Relaxed surfaces of RaPrCuS3 (Cmcm)

Miller indices refer to the conventional cell with roughly a = 4.1 Å, b = 13.8 Å, c = 10.6 Å. A slab's termination, or an adsorbate's site, needn't be the most stable one. Unless it was free, the lattice is the bulk crystal's, which may come from another functional.

A (130) slab (8 Cu, 8 Pr, 8 Ra and 24 S atoms), relaxed in r2SCAN+rVV10:
48
Lattice="9.2711 0 0 0 10.6317 0 0 0 27.5686" pbc="T T F"
Cu 5.339 2.658 8.519
S 3.052 2.658 8.606
Ra 9.116 2.658 8.569
S 6.482 0.744 8.834
S 6.482 4.572 8.834
Pr 3.809 0.041 9.338
Pr 3.809 5.275 9.338
S 1.035 6.004 9.475
S 1.035 9.944 9.475
Ra 7.698 7.974 9.686
S 4.377 7.974 9.755
Cu 2.032 7.974 10.24
Cu 2.737 2.658 11.015
Ra 6.442 2.658 11.615
S 0.364 2.658 11.668
S 3.741 0.758 11.978
S 3.741 4.558 11.978
Pr 0.956 5.338 12.235
Pr 0.956 10.61 12.235
S 7.504 6.085 12.529
S 7.504 9.863 12.529
S 1.631 7.974 12.818
Ra 4.869 7.974 12.9
Cu 8.563 7.974 13.385
Cu 9.194 2.658 14.183
Ra 3.617 2.658 14.669
S 6.855 2.658 14.751
S 0.982 0.769 15.04
S 0.982 4.547 15.04
Pr 7.531 0.022 15.333
Pr 7.531 5.294 15.333
S 4.745 6.074 15.59
S 4.745 9.874 15.59
S 8.122 7.974 15.9
Ra 2.045 7.974 15.953
Cu 5.75 7.974 16.554
Cu 6.454 2.658 17.329
S 4.11 2.658 17.814
Ra 0.788 2.658 17.883
S 7.451 0.688 18.094
S 7.451 4.628 18.094
Pr 4.677 5.356 18.23
Pr 4.677 10.591 18.23
S 2.004 6.06 18.735
S 2.004 9.888 18.735
Cu 3.148 7.974 19.05
S 5.434 7.974 18.963
Ra 8.641 7.974 19

A (011) slab (6 Cu, 6 Pr, 6 Ra and 18 S atoms), relaxed in r2SCAN+rVV10:
36
Lattice="4.131 0 0 0 17.4144 0 0 0 29.1375" pbc="T T F"
Cu 0 0.074 8.338
S 2.066 1.173 8.576
S 0 15.181 8.783
S 2.066 5.705 9.827
Pr 2.066 16.309 10.235
Ra 0 2.985 10.281
Pr 0 7.596 10.357
S 2.066 9.593 10.418
Ra 0 12.143 10.579
S 2.066 14.071 11.98
Cu 2.066 5.634 12.132
S 0 17.371 12.09
Cu 0 15.142 12.794
S 2.066 3.423 12.868
S 0 6.761 12.947
S 0 11.218 13.977
Ra 2.066 0.173 14.531
Pr 0 4.433 14.569
Ra 2.066 8.692 14.607
Pr 2.066 13.14 14.569
S 0 15.062 15.16
S 0 2.104 16.19
S 2.066 5.442 16.27
Cu 0 11.138 16.344
Cu 2.066 3.232 17.006
S 0 8.908 17.048
S 2.066 12.209 17.158
Ra 0 14.137 18.559
S 2.066 16.687 18.719
Pr 0 1.269 18.781
Ra 0 5.88 18.856
Pr 2.066 9.971 18.903
S 2.066 3.161 19.311
S 0 11.099 20.355
S 2.066 7.692 20.562
Cu 0 8.792 20.8

A (010) slab (4 Cu, 4 Pr, 4 Ra and 12 S atoms), relaxed in r2SCAN+rVV10:
24
Lattice="4.131 0 0 0 10.6317 0 0 0 29.9288" pbc="T T F"
Ra 0 2.658 8.441
S 2.066 0.753 9.682
S 2.066 4.563 9.682
S 0 7.974 10.639
Cu 2.066 2.658 11.098
Pr 0 5.44 11.566
Pr 0 10.508 11.566
Cu 2.066 7.974 11.97
S 0 2.658 12.314
S 2.066 6.063 13.397
S 2.066 9.885 13.397
Ra 2.066 2.658 14.806
Ra 0 7.974 15.123
S 0 0.747 16.531
S 0 4.569 16.531
S 2.066 7.974 17.614
Cu 0 2.658 17.959
Pr 2.066 0.124 18.363
Pr 2.066 5.192 18.363
Cu 0 7.974 18.831
S 2.066 2.658 19.29
S 0 6.069 20.247
S 0 9.879 20.247
Ra 2.066 7.974 21.488

A (131) slab (8 Cu, 8 Pr, 8 Ra and 24 S atoms), relaxed in r2SCAN+rVV10 with the first 19 atoms held:
48
Lattice="9.2711 0 0 2.761 11.0669 0 0 0 27.1848" pbc="T T F"
Pr 3.749 8.507 11.341
Ra 6.394 0.187 11.411
S 10.272 7.701 11.428
S 0.343 0.155 11.523
Cu 2.011 5.617 11.771
S 3.737 1.912 12.314
Pr 0.988 2.547 12.817
S 7.511 3.183 13.321
Cu 2.726 10.545 13.864
S 1.633 4.94 14.112
Ra 4.853 4.908 14.224
S 3.737 8.461 14.207
Pr 10.259 7.654 14.293
S 7.511 6.848 14.38
Ra 6.394 10.401 14.363
S 9.614 10.368 14.475
Cu 8.521 4.763 14.723
S 0.976 1.058 15.266
Pr 7.498 1.694 15.769
S 7.115 6.623 8.218
S 9.256 10.178 8.168
Cu 5.325 1.015 8.435
Ra 10.253 7.128 8.37
S 3.051 1.008 8.512
S 3.802 8.583 8.455
Pr 6.566 9.328 8.47
Ra 9.135 1.063 8.551
Cu 5.05 6.747 9.107
S 6.49 2.717 9.319
Pr 3.838 3.275 9.955
S 1.085 4.063 10.22
Cu 2.724 0.346 10.855
S 4.38 5.776 11.077
Ra 7.636 5.618 11.201
S 6.502 9.341 11.214
S 4.731 2.347 16.243
Cu 9.24 9.646 16.872
S 8.179 4.117 17.018
Pr 7.463 6.807 17.115
S 10.217 7.558 17.122
Cu 5.928 4.066 17.163
S 6.865 9.524 17.322
Ra 2.051 3.983 17.357
S 4.78 5.96 17.381
Ra 3.564 9.687 17.61
S 7.422 0.24 18.168
Pr 4.679 0.78 18.527
S 2.173 1.375 19.113
